Relaxed structures: amorphous Zn59Ge21W20 oxide

A learned potential made each cell by melting and quenching, and DFT then relaxed it at 0 K.

A cell of the glass, with its volume free (Ge8O63W8Zn23), relaxed in r2SCAN+rVV10:
102
Lattice="10.9011 0 0 0 10.9011 0 0 0 10.9011" pbc="T T T"
O 4.92 4.745 0.088
W 3.264 0.7 0.26
O 4.282 9.751 0.366
Zn 6.291 9.611 0.475
W 5.476 6.378 0.555
O 5.022 1.203 0.74
Zn 10.574 5.932 0.684
Ge 7.742 4.272 0.76
O 8.311 9.506 0.826
Zn 4.977 3.098 0.933
O 9.496 4.018 0.87
O 6.959 2.786 1.147
O 1.445 5.564 1.145
Ge 10.051 2.3 1.227
Zn 2.024 3.786 1.157
O 0.115 9.116 1.631
O 6.947 5.496 1.751
Ge 9.342 8.515 1.83
O 2.689 0.433 1.965
O 0.7 2.542 1.973
Zn 2.601 6.718 1.989
O 9.341 6.758 2.053
O 4.672 6.88 2.072
Zn 6.373 1.182 2.302
O 3.684 3.623 2.323
Zn 4.143 9.763 2.413
O 9.033 1.58 2.477
O 6.008 10.105 2.478
O 2.68 8.584 2.596
Ge 1.105 9.162 3.077
Zn 1.327 1.364 3.393
Zn 8.2 5.87 3.438
O 8.963 9.09 3.447
O 5.128 1.635 3.768
O 2.86 5.977 3.831
Ge 3.95 2.926 3.901
O 8.579 3.875 3.873
Zn 7.257 9.752 3.861
Zn 4.757 5.887 4.07
O 0.566 7.736 4.092
O 1.064 10.489 4.18
O 7.496 0.848 4.365
W 8.82 2.169 4.353
O 6.54 6.316 4.498
O 2.534 2.223 4.66
O 10.517 1.744 4.757
Ge 1.799 6.751 4.945
O 4.653 4.138 4.972
Zn 9.803 8.348 5.036
O 8.844 6.689 5.283
Zn 5.687 0.809 5.477
O 7.007 8.789 5.537
O 2.832 8.011 5.63
O 4.259 10.251 5.783
O 0.948 5.671 5.945
Zn 0.12 0.167 6.063
O 8.427 2.424 6.212
W 7.012 7.073 6.199
O 9.75 9.716 6.294
Zn 2.876 1.76 6.536
Zn 9.717 5.596 6.555
O 5.321 6.89 6.715
Zn 4.603 3.819 6.849
W 2.986 9.458 6.754
O 1.966 0.133 6.927
O 4.86 1.858 6.976
O 10.639 3.942 6.994
Zn 8.092 9.769 7.124
O 6.708 0.182 7.182
O 7.714 5.367 7.185
O 2.559 3.517 7.333
Ge 9.57 2.672 7.548
O 1.256 8.732 7.619
O 10.519 1.248 7.786
W 1.384 4.821 7.842
O 7.759 7.902 7.825
O 2.591 6.118 8.047
O 10.719 6.494 8.065
O 3.879 8.931 8.192
O 5.384 4.755 8.264
Zn 4.426 6.47 8.388
Ge 7.096 4.317 8.548
W 5.868 0.996 8.637
O 8.623 3.361 8.821
W 0.196 8.061 8.983
O 4.247 0.582 9.208
O 6.302 2.644 9.151
O 10.148 9.66 9.227
Zn 0.449 0.479 9.332
O 0.915 4.35 9.45
Zn 8.097 7.247 9.616
O 6.93 10.878 9.787
O 7.403 5.205 10.117
O 1.508 7.855 10.138
Zn 3.194 8.768 10.061
O 4.292 7.076 10.219
O 1.998 10.663 10.153
O 9.848 7.281 10.348
Zn 8.858 10.703 10.369
O 10.045 1.295 10.699
O 2.708 2.373 10.842
O 6.701 7.667 10.897

A cell of the glass, with its volume free (Ge8O63W8Zn23), relaxed in r2SCAN+rVV10:
102
Lattice="10.9664 0 0 0 10.9664 0 0 0 10.9664" pbc="T T T"
Zn 6.317 3.332 0.019
Ge 8.547 8.94 0
O 6.78 8.635 0.074
Zn 3.182 7.733 0.221
W 0.028 4.422 0.351
O 9.65 1.158 0.63
O 5.031 1.869 0.614
W 6.062 6.383 0.62
Zn 10.909 7.599 0.708
O 5.389 4.764 0.89
O 1.693 8.7 0.902
O 1.096 3.034 1.07
O 4.706 7.353 1.298
O 7.692 3.301 1.427
O 9.494 9.264 1.398
O 7.565 6.356 1.596
Ge 8.36 1.719 1.673
O 7.011 0.553 1.764
O 10.235 5.01 1.823
W 5.226 1.039 2.216
Zn 10.313 10.894 2.18
O 2.477 4.837 2.3
O 3.273 1.794 2.459
O 4.598 10.369 2.489
O 0.269 7.397 2.624
Zn 7.936 4.81 2.718
Ge 1.38 8.768 2.657
W 2.123 3.132 2.775
O 0.863 10.34 3.122
O 9.268 1.521 3.16
O 5.736 1.943 3.659
O 0.645 2.742 3.739
Zn 10.577 5.941 3.713
O 2.675 8.111 3.726
Zn 2.706 6.003 3.794
O 5.843 7.655 3.834
Zn 4.45 8.962 3.786
O 9.352 4.209 3.954
O 6.723 5.036 4.284
O 3.042 3.607 4.422
O 8.953 6.859 4.437
W 9.803 2.669 4.766
O 1.113 5.913 4.966
O 4.147 6.024 5.029
W 5.899 6.377 5.086
O 10.423 0.816 5.225
O 8.381 9.718 5.26
Zn 6.284 1.766 5.524
O 8.215 2.32 5.541
O 10.853 8.486 5.52
O 3.779 1.26 5.569
Zn 1.73 7.832 5.555
W 9.107 8.132 5.664
O 4.618 9.587 5.695
O 1.978 10.001 5.941
Ge 3.641 2.999 5.951
O 7.045 7.655 6.089
O 10.545 3.455 6.266
Ge 0.552 10.962 6.29
O 5.315 3.236 6.378
Ge 3.537 10.736 6.448
Zn 8.782 0.365 6.543
Zn 1.057 4.797 6.518
Zn 6.359 9.484 6.568
O 6.813 0.383 6.829
O 1.357 1.396 7.018
O 5.656 5.901 7.08
O 2.694 7.391 7.141
O 2.524 3.585 7.203
O 10.351 10.364 7.418
O 9.096 7.682 7.515
Zn 6.321 4.196 7.813
O 8.219 5.005 7.896
Zn 9.331 3.475 7.994
Zn 7.219 6.858 8.024
Zn 4.427 7.025 8.05
O 0.443 5.944 8.073
O 3.522 0.103 8.172
O 9.102 1.645 8.306
O 5.822 8.543 8.323
Zn 7.274 1.176 8.614
Ge 1.743 7.008 8.595
W 1.757 2.157 8.682
Zn 10.197 8.879 8.654
Zn 9.591 5.998 8.957
O 6.262 2.815 9.16
O 0.602 3.366 9.217
O 1.081 8.563 9.152
Zn 2.353 10.03 9.502
O 1.097 0.677 9.608
Zn 4.761 1.415 9.556
O 3.244 2.514 9.567
O 3.182 6.637 9.564
O 8.865 10.03 9.622
O 6.148 0.109 9.745
Zn 10.001 0.692 9.742
O 6.353 6.304 9.799
Ge 5.649 9.425 9.849
O 9.552 4.325 10.248
O 9.467 7.494 10.316
O 3.99 9.403 10.382
O 0.899 5.893 10.843

A cell of the glass, with its volume free (Ge8O59W7Zn22), relaxed in r2SCAN+rVV10:
96
Lattice="10.8618 0 0 0 10.8618 0 0 0 10.8618" pbc="T T T"
Ge 7.663 2.576 0.001
O 3.509 0.674 0.082
O 4.714 4.522 0.188
Zn 4.475 2.48 0.302
W 4.919 6.269 0.321
O 1.322 3.675 0.388
Zn 8.02 5.887 0.418
O 8.651 7.817 0.512
Ge 10.356 8.331 0.567
Zn 0.01 5.186 0.731
O 5.903 8.357 0.727
O 6.319 1.768 0.8
O 8.168 3.954 0.923
O 2.14 9.359 1.015
O 0.454 6.999 1.223
O 10.279 9.937 1.342
O 3.817 6.788 1.646
O 6.443 6.02 1.686
O 3.575 2.658 2.037
Ge 1.923 3.282 1.978
Zn 6.791 0.698 2.322
O 10.328 4.164 2.284
Zn 2.029 7.058 2.331
O 8.709 1.691 2.447
Ge 6.063 8.73 2.447
O 7.444 9.807 2.684
Zn 2.869 9.668 2.77
O 4.8 9.893 2.763
W 8.817 3.417 2.913
O 1.988 4.862 2.894
O 1.044 2.105 2.993
Zn 9.33 10.068 2.982
Zn 5.198 2.883 3.227
O 6.982 3.826 3.155
Ge 6.482 5.65 3.441
O 8.496 5.838 3.357
O 4.74 4.793 3.515
O 10.06 8.329 3.567
O 6.148 7.525 3.767
O 2.207 8.201 3.811
O 5.997 1.338 4.034
O 2.846 0.211 4.183
Ge 3.153 4.677 4.21
Ge 1.986 1.667 4.416
W 9.514 6.914 4.461
Zn 4.78 10.798 4.596
O 9.148 3.361 4.687
O 9.389 0.126 4.751
O 3.01 3.025 4.874
O 0.062 6.042 5.116
O 6.614 5.412 5.225
Zn 7.288 0.962 5.493
Zn 2.941 8.506 5.483
O 3.115 5.749 5.553
Zn 6.506 8.356 5.633
O 8.46 7.5 5.731
O 0.913 1.305 5.809
Zn 7.885 4.179 5.942
O 4.583 9.392 5.861
W 10.437 0.1 6.202
Zn 4.964 5.788 6.215
O 7.189 10.093 6.212
Zn 1.476 6.237 6.455
O 0.221 9.376 6.583
O 7.398 2.449 6.789
O 5.087 1.168 7
O 5.039 4.071 7.111
O 5.649 7.269 7.158
O 2.434 7.786 7.192
Zn 5.64 10.171 7.368
O 9.62 0.69 7.646
O 8.462 5.177 7.567
W 5.609 2.622 7.914
O 0.348 6.305 7.999
Zn 7.19 6.543 8.033
Zn 8.834 2.418 8.18
Zn 4.085 8.031 8.266
Zn 0.883 8.257 8.293
O 10.489 3.483 8.373
Ge 9.978 5.189 8.482
O 8.197 8.151 8.683
O 2.813 9.63 9.005
O 5.719 9.281 9.073
O 7.07 2.95 9.211
O 4.474 2.478 9.251
O 3.972 6.881 9.795
O 0.15 9.007 9.899
Zn 0.264 2.631 10
O 6.608 6.582 10.011
W 7.184 8.701 10.038
O 0.833 0.78 10.111
O 9.657 5.509 10.162
O 9.193 1.872 10.28
O 7.935 10.26 10.438
Zn 9.82 0.019 10.522
W 2.228 10.46 10.457

A cell of the glass, with its volume free (Ge8O63W8Zn23), relaxed in r2SCAN+rVV10:
102
Lattice="10.9486 0 0 0 10.9486 0 0 0 10.9486" pbc="T T T"
O 10.183 7.814 0.443
O 0.379 3.377 0.538
O 6.339 8.591 0.547
Zn 10.608 9.79 0.575
O 6.953 0.479 0.943
O 2.376 1.822 0.919
O 7.3 3.614 0.88
O 5.169 5.972 0.89
W 6.059 2.291 1.246
Zn 9.855 1.882 1.33
W 2.509 7.955 1.696
Zn 5.553 10.008 1.692
O 8.116 6.233 1.841
O 10.809 0.279 1.894
O 4.623 3.32 1.873
O 4.673 0.859 1.995
O 3.942 8.926 1.993
W 9.624 7.177 2.052
O 2.802 6.282 2.197
W 3.205 1.852 2.473
Zn 0.541 4.234 2.468
O 9.599 3.308 2.588
Zn 7.963 4.461 2.65
Zn 4.506 5.278 2.62
O 10.859 6.022 2.647
O 1.093 8.626 2.614
O 2.238 3.508 2.93
O 6.763 1.965 3.031
O 9.342 8.47 3.178
O 2.301 0.458 3.267
O 6.512 10.06 3.395
Ge 0.535 0.399 3.505
O 8.972 1.028 3.715
O 6.355 4.608 3.732
O 5.638 7.095 3.826
O 0.379 2.025 4.232
O 3.839 2.475 4.344
Ge 9.659 2.664 4.339
W 7.362 0.297 4.37
Zn 5.732 2.874 4.608
O 3.814 5.275 4.567
Zn 0.716 8.452 4.583
O 1.075 4.694 4.738
Ge 2.708 3.877 4.754
O 9.318 4.428 4.758
O 0.174 10.293 4.838
W 6.104 5.995 5.1
O 2.656 8.709 5.237
O 6.26 1.162 5.447
Ge 10.628 5.374 5.529
O 10.569 7.139 5.477
O 7.712 6.513 5.616
Zn 3.237 6.898 5.606
O 8.2 10.244 5.666
O 9.246 2.137 6.017
Zn 10.051 0.342 6.069
O 5.965 4.128 6.167
O 2.643 0.523 6.344
O 2.683 3.466 6.548
O 5.07 6.72 6.488
Ge 3.087 9.766 6.604
Zn 9.01 7.47 6.772
O 2.194 6.236 7.04
O 10.182 5.146 7.227
O 4.717 9.748 7.239
Ge 3.019 1.925 7.346
Zn 9.024 3.512 7.334
Zn 5.763 8.18 7.568
Zn 8.046 10.185 7.633
O 4.81 2.026 7.732
Ge 5.747 3.605 7.838
O 7.64 8.312 7.934
O 9.953 10.768 7.879
Zn 0.677 6.595 8.014
O 2.121 9.124 7.956
Zn 3.212 5.135 8.107
O 10.269 7.814 8.373
O 7.416 3.542 8.465
Zn 0.326 9.47 8.537
O 10.543 2.888 8.643
O 2.133 1.917 8.832
O 7.07 0.263 8.926
O 4.832 4.659 8.86
Zn 5.174 0.568 9.095
Zn 10.625 1.047 9.237
O 1.482 5.172 9.413
O 4.762 7.582 9.359
Zn 3.272 8.93 9.511
Zn 8.812 7.927 9.67
W 0.126 4.099 9.876
O 7.407 6.416 9.984
Zn 7.759 4.446 10.139
O 9.646 5.101 10.15
O 0.733 10.612 10.129
O 4.006 10.535 10.201
Zn 2.431 0.66 10.303
Ge 7.934 0.233 10.45
O 5.502 2.074 10.518
O 8.842 9.709 10.541
O 9.143 1.525 10.55
W 5.885 7.095 10.697
O 2.182 8.008 10.889

A cell of the glass, with its volume free (Ge8O63W8Zn23), relaxed in r2SCAN+rVV10:
102
Lattice="10.9141 0 0 0 10.9141 0 0 0 10.9141" pbc="T T T"
O 5.442 4.056 0.192
O 10.45 9.787 0.186
O 8.354 5.014 0.252
O 3.519 6.933 0.393
Ge 0.926 10.855 0.386
O 2.745 3.987 0.676
Zn 6.382 10.501 0.659
O 5.923 1.487 0.832
O 10.836 4.568 0.799
O 6.217 6.9 0.832
Zn 1.812 7.94 0.798
W 4.62 2.681 0.954
Ge 7.746 7.712 1.072
O 4.841 9.329 1.124
O 0.447 1.311 1.368
O 2.055 9.877 1.391
Ge 1.475 4.738 1.631
O 7.753 9.391 1.649
W 4.618 7.231 1.735
O 9.073 2.873 1.796
Zn 9.799 9.41 1.898
W 8.969 4.65 1.971
O 3.392 1.077 2.054
O 8.878 6.901 2.118
O 1.519 6.402 2.19
W 3.869 10.261 2.51
Zn 1.757 1.836 2.732
O 7.393 4.645 2.741
Zn 9.901 1.518 2.783
O 4.358 5.806 2.768
O 3.368 8.33 2.775
O 4.857 3.034 2.865
O 5.601 10.871 2.989
O 1.538 3.69 3.069
O 5.892 7.984 3.209
O 0.021 8.661 3.364
O 9.4 10.669 3.357
O 10.096 5.107 3.473
Zn 5.685 4.664 3.576
Zn 7.411 10.269 3.593
Zn 1.769 7.736 3.671
Zn 9.761 7.003 3.845
O 0.841 0.793 4.202
Zn 5.2 1.566 4.161
O 3.465 10.323 4.237
Zn 0.98 4.904 4.466
Ge 10.895 10.137 4.508
O 9.532 2.328 4.63
O 7.126 1.116 4.741
Ge 6.274 7.502 4.805
O 6.705 5.809 4.94
O 7.549 8.775 5.005
O 1.841 6.498 5.169
Zn 0.409 2.211 5.529
O 1.352 9.408 5.46
O 3.835 1.788 5.562
O 9.839 7.405 5.712
Zn 2.686 0.001 5.907
W 8.275 1.91 5.938
O 1.594 3.663 5.877
O 9.713 10.251 5.91
O 4.356 4.638 6.015
Zn 3.591 6.443 6.043
O 5.24 7.632 6.235
O 7.425 3.388 6.32
Ge 8.849 8.753 6.263
Ge 3.251 3.265 6.354
Zn 0.876 7.757 6.352
Zn 6.274 4.918 6.625
O 1.355 0.924 7.036
O 9.936 2.116 7.088
O 7.756 0.762 7.324
O 2.856 7.723 7.386
O 8.101 8.525 7.804
O 3.695 10.558 7.794
Zn 6.398 7.577 7.946
O 3.221 2.982 8.074
O 0.177 7.819 8.131
W 0.221 1.284 8.394
O 6.639 5.586 8.408
W 3.535 8.892 8.552
Zn 4.106 1.359 8.699
O 5.874 2.107 8.749
O 9.821 0.179 8.839
O 9.851 5.325 8.914
Ge 7.405 1.27 9.002
O 1.839 5.496 9.024
O 5.13 8.375 9.143
W 0.343 6.425 9.237
O 0.434 2.862 9.304
Zn 6.52 3.871 9.516
Zn 8.154 6.091 9.518
O 8.218 2.728 9.585
Zn 8.951 9.507 9.591
O 1.392 0.454 9.676
Zn 2.341 3.627 9.702
O 2.406 8.899 9.875
O 7.348 10.702 9.92
Zn 9.798 3.616 10.268
O 8.323 7.822 10.335
O 3.621 1.937 10.511
O 0.266 7.165 10.828

A cell of the glass, with its volume free (Ge9O62W7Zn23), relaxed in r2SCAN+rVV10:
101
Lattice="10.9039 0 0 0 10.9039 0 0 0 10.9039" pbc="T T T"
Zn 8.487 1.831 0.037
O 6.619 1.143 0.051
O 7.291 6.2 0.272
Ge 5.366 2.318 0.378
Zn 5.979 7.59 0.798
O 2.039 2.396 1.09
O 8.575 10.079 1.134
Zn 2.999 0.499 1.247
O 10 1.336 1.307
Zn 6.583 4.687 1.311
O 3.206 9.353 1.277
W 10.454 10.221 1.263
O 8.07 3.26 1.535
Zn 2.195 4.587 1.559
Zn 10.76 6.613 1.85
O 0.077 3.82 1.94
O 1.102 0.182 2.044
Ge 0.591 2.037 2.046
O 10.761 8.565 2.017
O 5.311 2.651 2.11
O 1.81 6.503 2.307
O 6.403 8.79 2.344
Ge 9.316 4.131 2.457
O 8.996 5.813 2.475
O 5.791 5.993 2.45
Zn 6.995 1.969 2.823
Zn 2.461 8.302 2.786
Ge 7.909 9.777 2.806
O 3.663 0.602 3.155
O 3.034 4.129 3.216
Zn 5.08 10.113 3.153
O 6.868 0.186 3.402
Zn 7.117 6.997 3.41
Zn 4.448 5.348 3.526
O 9.653 10.345 3.469
Zn 3.935 2.476 3.585
O 8.502 8.297 3.748
O 0.897 1.978 3.877
O 7.082 3.506 4.034
O 9.573 3.393 4.095
Zn 1.745 5.815 4.119
O 10.784 6.963 4.132
O 3.926 8.817 4.083
O 1.21 9.305 4.122
Zn 2.078 0.166 4.213
W 10.392 8.685 4.304
O 3.479 6.217 4.998
O 6.086 7.188 5.113
Ge 0.3 3.127 5.172
Ge 4.399 7.679 5.337
O 1.037 4.696 5.43
O 4.541 2.692 5.532
W 8.112 3.304 5.51
O 10.192 8.781 6.106
O 2.359 0.089 6.154
O 7.601 1.742 6.162
O 1.407 2.419 6.436
O 9.846 3.227 6.393
O 7.646 4.731 6.424
Zn 6.584 6.303 6.726
O 10.298 0.695 6.853
O 4.169 8.195 6.997
Zn 1.994 4.464 7.114
W 4.596 2.426 7.305
W 1.067 0.785 7.356
Zn 3.299 9.807 7.491
O 4.397 0.708 7.732
Zn 8.434 0.913 7.805
O 5.354 5.451 7.872
O 7.053 7.831 7.86
Ge 10.595 8.817 7.883
O 1.151 9.773 7.943
O 6.127 2.802 8.086
O 3.284 3.346 8.188
O 2.444 6.163 8.2
Zn 9.682 3.68 8.431
O 10.789 7.181 8.397
O 9.22 9.801 8.353
O 6.942 10.677 8.421
O 0.443 4.583 8.514
Zn 4.307 6.81 8.569
O 1.352 1.475 8.973
O 8.411 5.08 9.024
W 7.542 9.023 9.042
Zn 6.512 4.527 9.062
O 9.005 2.11 9.172
O 3.644 9.736 9.439
W 1.13 6.036 9.471
Zn 5.298 0.012 9.638
Zn 2.408 2.769 10.025
O 8.807 8.017 10.017
Ge 8.767 6.27 10.256
O 1.724 7.61 10.356
O 6.308 9.095 10.357
O 4.391 7.205 10.529
O 0.05 10.021 10.544
O 3.987 1.426 10.608
O 2.043 4.807 10.569
Ge 3.227 8.525 10.625
O 5.594 3.936 10.677
O 10.429 5.976 10.839
